Relaxed structures: Fm-3m AgCl(100) on P-3m1 Ba3MgNb2O9(01-11)

3 cells of AgCl(100) on 1 of Ba3MgNb2O9(01-11), with [001] along [2-1-10]; the film is strained by +4.9% and +4.7% in the plane and −4.2% along its normal. The learned potential PET-MAD placed the film on the substrate, for up to three pairs of terminations. DFT then relaxed up to 6 Å on each side of the interface, with the rest of the substrate held and the rest of the film rigid, and the same atoms of each slab alone.

The interface (24 Ag, 15 Ba, 24 Cl, 5 Mg, 10 Nb and 45 O atoms), relaxed in r2SCAN+rVV10:
123
Lattice="5.7618 0 0 2.8809 8.655 0 0 0 53.76" pbc="T T F"
O 5.761 8.629 7.183
O 5.761 2.832 7.318
O 2.881 5.715 7.329
Ba 2.885 2.678 7.358
Ba 5.766 5.959 7.351
Ba 2.886 8.606 7.388
Nb 5.764 2.818 9.244
O 1.397 1.469 9.309
O 4.365 1.47 9.309
O 4.331 4.281 9.297
O 7.187 4.285 9.295
Nb 2.883 5.786 9.305
O 4.286 7.128 9.298
O 7.24 7.128 9.299
Mg 5.763 8.635 9.281
O 2.881 5.702 11.275
Ba 2.884 2.869 11.377
O 5.762 2.853 11.36
Ba 5.764 5.744 11.367
Ba 2.882 8.611 11.359
O 5.761 8.639 11.425
Nb 5.762 8.554 13.344
O 1.441 1.414 13.396
O 4.321 1.414 13.396
Nb 5.762 2.929 13.447
O 4.36 4.245 13.385
O 7.163 4.245 13.385
Mg 2.881 5.741 13.396
O 4.36 7.238 13.406
O 7.163 7.238 13.406
O 5.762 2.845 15.368
Ba 2.881 2.86 15.434
Ba 5.762 5.746 15.435
Ba 2.881 8.63 15.434
O 5.762 8.63 15.434
O 2.881 5.761 15.5
Nb 2.881 5.677 17.422
Nb 2.881 0.052 17.524
O 1.48 1.368 17.462
O 4.282 1.368 17.462
Mg 5.762 2.865 17.473
O 1.479 4.361 17.483
O 4.282 4.361 17.483
O 4.321 7.192 17.473
O 7.202 7.192 17.473
O 5.762 8.623 19.445
Ba 2.881 2.869 19.512
O 2.881 5.754 19.511
Ba 5.762 5.754 19.511
Ba 2.881 8.638 19.511
O 5.762 2.884 19.577
Nb 5.762 2.808 21.478
O 4.281 7.144 21.541
O 7.243 7.143 21.544
O 1.397 1.494 21.568
O 4.365 1.492 21.567
O 4.325 4.311 21.555
O 7.195 4.312 21.557
Nb 2.881 5.834 21.611
Mg 5.762 8.646 21.551
O 2.885 5.741 23.529
Ba 2.883 2.881 23.638
O 5.758 2.876 23.617
Ba 5.762 5.777 23.649
Ba 2.883 8.638 23.649
O 2.877 0.016 23.655
Nb 5.765 8.586 25.546
O 1.424 1.444 25.603
O 4.327 1.445 25.602
Nb 5.765 2.944 25.578
O 4.376 4.242 25.613
O 7.144 4.246 25.596
Mg 2.88 5.758 25.62
O 4.371 7.285 25.632
O 7.151 7.282 25.615
Ag 2.896 8.575 27.621
Ag 2.896 2.946 27.66
Ag 5.745 5.805 27.722
Cl 5.789 2.827 28.148
Cl 2.871 5.751 28.107
Cl 2.908 0.136 28.154
Cl 5.696 5.701 30.537
Cl 2.794 2.837 30.589
Cl 8.571 8.574 30.56
Ag 5.533 2.68 30.729
Ag 2.735 5.615 30.697
Ag 5.568 8.457 30.717
Ag 0.084 0.101 33.25
Cl 2.965 0.101 33.25
Ag 2.965 2.986 33.25
Cl 5.846 2.986 33.25
Cl 2.965 5.871 33.25
Ag 5.846 5.871 33.25
Cl 0.084 0.101 35.886
Ag 2.965 0.101 35.886
Cl 2.965 2.986 35.886
Ag 5.846 2.986 35.886
Ag 2.965 5.871 35.886
Cl 5.846 5.871 35.886
Ag 0.084 0.101 38.522
Cl 2.965 0.101 38.522
Ag 2.965 2.986 38.522
Cl 5.846 2.986 38.522
Cl 2.965 5.871 38.522
Ag 5.846 5.871 38.522
Cl 0.084 0.101 41.158
Ag 2.965 0.101 41.158
Cl 2.965 2.986 41.158
Ag 5.846 2.986 41.158
Ag 2.965 5.871 41.158
Cl 5.846 5.871 41.158
Cl 2.972 0.106 43.759
Cl 5.853 2.991 43.759
Cl 2.972 5.876 43.759
Ag 0.096 0.107 43.874
Ag 2.977 2.992 43.874
Ag 5.858 5.877 43.874
Ag 2.988 0.121 46.373
Ag 5.869 3.006 46.373
Ag 2.988 5.891 46.373
Cl 0.099 0.119 46.554
Cl 2.979 3.004 46.554
Cl 5.86 5.889 46.554

The strained slab of Fm-3m AgCl(100) alone (24 Ag and 24 Cl atoms), relaxed in r2SCAN+rVV10:
48
Lattice="5.7618 0 0 2.8809 8.655 0 0 0 32" pbc="T T F"
Cl 3.431 0.584 6.69
Cl 6.311 3.46 6.689
Cl 3.433 6.343 6.686
Ag 0.877 0.916 7.14
Ag 3.755 3.792 7.131
Ag 6.652 6.694 7.148
Ag 2.983 0.122 9.309
Ag 5.863 3.005 9.307
Ag 2.986 5.885 9.306
Cl 0.064 0.071 9.451
Cl 2.944 2.963 9.452
Cl 5.824 5.846 9.451
Ag 0.086 0.104 12.031
Cl 2.967 0.104 12.031
Ag 2.967 2.989 12.031
Cl 5.848 2.989 12.031
Cl 2.967 5.875 12.031
Ag 5.848 5.875 12.031
Cl 0.086 0.104 14.668
Ag 2.967 0.104 14.668
Cl 2.967 2.989 14.668
Ag 5.848 2.989 14.668
Ag 2.967 5.875 14.668
Cl 5.848 5.875 14.668
Ag 0.086 0.104 17.304
Cl 2.967 0.104 17.304
Ag 2.967 2.989 17.304
Cl 5.848 2.989 17.304
Cl 2.967 5.875 17.304
Ag 5.848 5.875 17.304
Cl 0.086 0.104 19.94
Ag 2.967 0.104 19.94
Cl 2.967 2.989 19.94
Ag 5.848 2.989 19.94
Ag 2.967 5.875 19.94
Cl 5.848 5.875 19.94
Cl 2.975 0.109 22.541
Cl 5.856 2.994 22.541
Cl 2.975 5.88 22.541
Ag 0.098 0.11 22.656
Ag 2.979 2.995 22.656
Ag 5.86 5.88 22.656
Ag 2.99 0.124 25.154
Ag 5.871 3.009 25.154
Ag 2.99 5.894 25.154
Cl 0.101 0.123 25.336
Cl 2.982 3.008 25.336
Cl 5.863 5.893 25.336

The interface (24 Ag, 15 Ba, 24 Cl, 5 Mg, 10 Nb and 45 O atoms), relaxed in r2SCAN+rVV10:
123
Lattice="5.7618 0 0 2.8809 8.655 0 0 0 53.76" pbc="T T F"
O 1.377 1.495 7.136
O 4.388 1.495 7.136
O 1.434 4.282 7.127
O 4.33 4.282 7.135
O 4.263 7.087 7.142
O 7.263 7.085 7.144
Mg 5.763 8.623 7.146
Nb 5.764 2.79 7.238
Nb 2.883 5.791 7.256
Ba 2.883 2.836 9.083
O 5.764 2.853 9.146
O 2.881 5.711 9.125
Ba 5.764 5.759 9.069
Ba 2.881 8.603 9.071
O 5.763 8.642 9.226
Nb 5.761 8.548 11.143
O 1.435 1.417 11.208
O 4.33 1.419 11.206
O 4.365 4.232 11.2
O 7.159 4.232 11.199
Mg 2.88 5.739 11.213
O 4.363 7.24 11.223
O 7.16 7.24 11.225
Nb 5.761 2.922 11.293
O 5.762 2.845 13.184
Ba 2.881 2.86 13.25
Ba 5.762 5.746 13.251
O 2.881 5.761 13.316
Ba 2.881 8.63 13.25
O 5.762 8.63 13.25
Nb 2.881 5.677 15.238
Nb 2.881 0.052 15.34
O 1.48 1.368 15.278
O 4.282 1.368 15.278
Mg 5.762 2.865 15.289
O 1.479 4.361 15.299
O 4.282 4.361 15.299
O 4.321 7.192 15.289
O 7.202 7.192 15.289
Ba 2.881 2.869 17.328
O 2.881 5.754 17.327
Ba 5.762 5.754 17.327
Ba 2.881 8.638 17.327
O 5.762 8.623 17.261
O 5.762 2.884 17.393
Nb 5.762 2.8 19.315
O 1.401 1.484 19.376
O 4.36 1.484 19.376
O 1.44 4.315 19.366
O 4.321 4.315 19.366
Nb 2.881 5.83 19.417
O 4.282 7.146 19.355
O 7.241 7.146 19.355
Mg 5.762 8.643 19.366
O 2.882 5.741 21.335
Ba 2.881 2.869 21.389
O 5.762 2.873 21.408
Ba 5.762 5.775 21.401
Ba 2.881 8.639 21.392
O 2.882 0.026 21.487
O 4.365 4.261 23.434
O 7.159 4.261 23.429
O 4.361 7.258 23.443
O 7.164 7.257 23.438
Nb 5.763 8.592 23.436
O 1.432 1.443 23.451
O 4.333 1.444 23.451
Nb 5.763 2.932 23.5
Mg 2.88 5.753 23.477
O 5.77 2.875 25.443
Ba 2.882 2.977 25.401
Ba 5.76 5.786 25.375
Ba 2.879 8.532 25.374
O 2.889 0.013 25.457
O 2.876 5.753 25.593
Ag 2.855 5.792 27.797
Ag 5.777 8.622 27.873
Ag 5.8 2.931 27.97
Cl 0.074 0.198 28.322
Cl 5.755 5.659 28.344
Cl 2.96 2.716 28.373
Cl 2.799 5.868 30.49
Cl 5.777 8.583 30.684
Cl 5.839 2.929 30.761
Ag 5.572 0.189 30.897
Ag 2.85 3.231 30.913
Ag 5.422 5.897 30.933
Cl 3.306 2.527 33.332
Ag 6.187 2.527 33.332
Ag 3.306 5.412 33.332
Cl 6.187 5.412 33.332
Cl 3.306 8.297 33.332
Ag 6.187 8.297 33.332
Ag 3.306 2.527 35.968
Cl 6.187 2.527 35.968
Cl 3.306 5.412 35.968
Ag 6.187 5.412 35.968
Ag 3.306 8.297 35.968
Cl 6.187 8.297 35.968
Cl 3.306 2.527 38.604
Ag 6.187 2.527 38.604
Ag 3.306 5.412 38.604
Cl 6.187 5.412 38.604
Cl 3.306 8.297 38.604
Ag 6.187 8.297 38.604
Ag 3.306 2.527 41.24
Cl 6.187 2.527 41.24
Cl 3.306 5.412 41.24
Ag 6.187 5.412 41.24
Ag 3.306 8.297 41.24
Cl 6.187 8.297 41.24
Cl 3.313 2.532 43.841
Cl 6.194 5.417 43.841
Cl 3.313 8.302 43.841
Ag 6.199 2.533 43.956
Ag 3.318 5.418 43.956
Ag 6.199 8.303 43.956
Ag 3.329 2.547 46.455
Ag 6.21 5.432 46.455
Ag 3.329 8.317 46.455
Cl 6.201 2.545 46.637
Cl 3.321 5.43 46.637
Cl 6.201 8.315 46.637
